Relaxed surfaces of MoCo (P4/mmm)

Miller indices refer to the conventional cell with roughly a = 2.7 Å, c = 3.6 Å. A slab's termination, or an adsorbate's site, needn't be the most stable one. Unless it was free, the lattice is the bulk crystal's, which may come from another functional.

A (101) slab (10 Co and 10 Mo atoms), relaxed in r2SCAN:
20
Lattice="4.525 0 0 0 5.3738 0 0 0 23.2278" pbc="T T F"
Co 3.637 1.343 7.327
Co 3.637 4.03 7.327
Mo 1.424 0 7.398
Mo 1.424 2.687 7.398
Mo 4.275 0 9.398
Mo 4.275 2.687 9.398
Co 1.995 1.343 9.483
Co 1.995 4.03 9.483
Mo 2.668 0 11.614
Co 0.406 1.343 11.614
Mo 2.668 2.687 11.614
Co 0.406 4.03 11.614
Co 3.342 1.343 13.745
Co 3.342 4.03 13.745
Mo 1.061 0 13.829
Mo 1.061 2.687 13.829
Mo 3.913 0 15.829
Mo 3.913 2.687 15.829
Co 1.7 1.343 15.901
Co 1.7 4.03 15.901

A (100) slab (8 Co and 8 Mo atoms), relaxed in r2SCAN with the first 8 atoms held:
16
Lattice="4.525 0 0 -1.3342 4.3239 0 0 0 23.9841" pbc="T T F"
Mo 0 0 9.977
Mo 1.595 2.162 9.977
Co 2.263 0 11.32
Co -0.667 2.162 11.32
Mo 0 0 12.664
Mo 1.595 2.162 12.664
Co 2.263 0 14.007
Co -0.667 2.162 14.007
Mo 0 0 7.431
Mo 1.595 2.162 7.431
Co 2.263 0 8.615
Co -0.667 2.162 8.615
Mo 0 0 15.371
Mo 1.595 2.162 15.371
Co 2.263 0 16.602
Co -0.667 2.162 16.602

A (201) slab (36 Co and 36 Mo atoms), relaxed in r2SCAN:
72
Lattice="5.3738 0 0 0 15.5237 0 0 0 25.9234" pbc="T T F"
Mo 0 0.028 7.421
Mo 2.687 0.028 7.421
Co 1.343 5.601 8.011
Co 4.03 5.601 8.011
Co 1.343 13.39 7.962
Co 4.03 13.39 7.962
Mo 0 3.524 8.636
Mo 2.687 3.524 8.636
Mo 0 11.303 8.65
Mo 2.687 11.303 8.65
Co 1.343 1.304 9.141
Co 4.03 1.304 9.141
Co 1.343 9.017 9.156
Co 4.03 9.017 9.156
Mo 0 14.625 9.75
Mo 2.687 14.625 9.75
Mo 0 6.849 9.77
Mo 2.687 6.849 9.77
Co 1.343 4.667 10.492
Co 4.03 4.667 10.492
Co 1.343 12.437 10.491
Co 4.03 12.437 10.491
Mo 0 2.484 11.049
Mo 2.687 2.484 11.049
Mo 0 10.22 11
Mo 2.687 10.22 11
Co 1.343 0.298 11.699
Co 4.03 0.298 11.699
Co 1.343 8.059 11.692
Co 4.03 8.059 11.692
Mo 0 5.921 12.341
Mo 2.687 5.921 12.341
Mo 0 13.669 12.375
Mo 2.687 13.669 12.375
Co 1.343 3.729 12.962
Co 4.03 3.729 12.962
Co 1.343 11.49 12.962
Co 4.03 11.49 12.962
Mo 0 9.312 13.548
Mo 2.687 9.312 13.548
Mo 0 1.536 13.582
Mo 2.687 1.536 13.582
Co 1.343 7.159 14.224
Co 4.03 7.159 14.224
Co 1.343 14.922 14.231
Co 4.03 14.922 14.231
Mo 0 4.973 14.875
Mo 2.687 4.973 14.875
Mo 0 12.761 14.923
Mo 2.687 12.761 14.923
Co 1.343 2.79 15.431
Co 4.03 2.79 15.431
Co 1.343 10.544 15.432
Co 4.03 10.544 15.432
Mo 0 0.608 16.154
Mo 2.687 0.608 16.154
Mo 0 8.356 16.174
Mo 2.687 8.356 16.174
Co 1.343 6.154 16.783
Co 4.03 6.154 16.783
Co 1.343 13.964 16.768
Co 4.03 13.964 16.768
Mo 0 3.933 17.288
Mo 2.687 3.933 17.288
Mo 0 11.678 17.274
Mo 2.687 11.678 17.274
Co 1.343 1.856 17.912
Co 4.03 1.856 17.912
Co 1.343 9.591 17.962
Co 4.03 9.591 17.962
Mo 0 7.429 18.503
Mo 2.687 7.429 18.503

A (110) slab (12 Co and 12 Mo atoms), relaxed in r2SCAN:
24
Lattice="3.7998 0 0 0 7.282 0 0 0 24.0796" pbc="T T F"
Mo 0 0 7.368
Co 1.9 1.82 7.366
Mo 0 3.641 7.368
Co 1.9 5.461 7.366
Mo 1.9 0 9.159
Co 0 1.82 9.192
Mo 1.9 3.641 9.159
Co 0 5.461 9.192
Mo 0 0 11.101
Co 1.9 1.82 11.089
Mo 0 3.641 11.101
Co 1.9 5.461 11.089
Mo 1.9 0 12.979
Co 0 1.82 12.991
Mo 1.9 3.641 12.979
Co 0 5.461 12.991
Mo 0 0 14.921
Co 1.9 1.82 14.888
Mo 0 3.641 14.921
Co 1.9 5.461 14.888
Mo 1.9 0 16.712
Co 0 1.82 16.714
Mo 1.9 3.641 16.712
Co 0 5.461 16.714
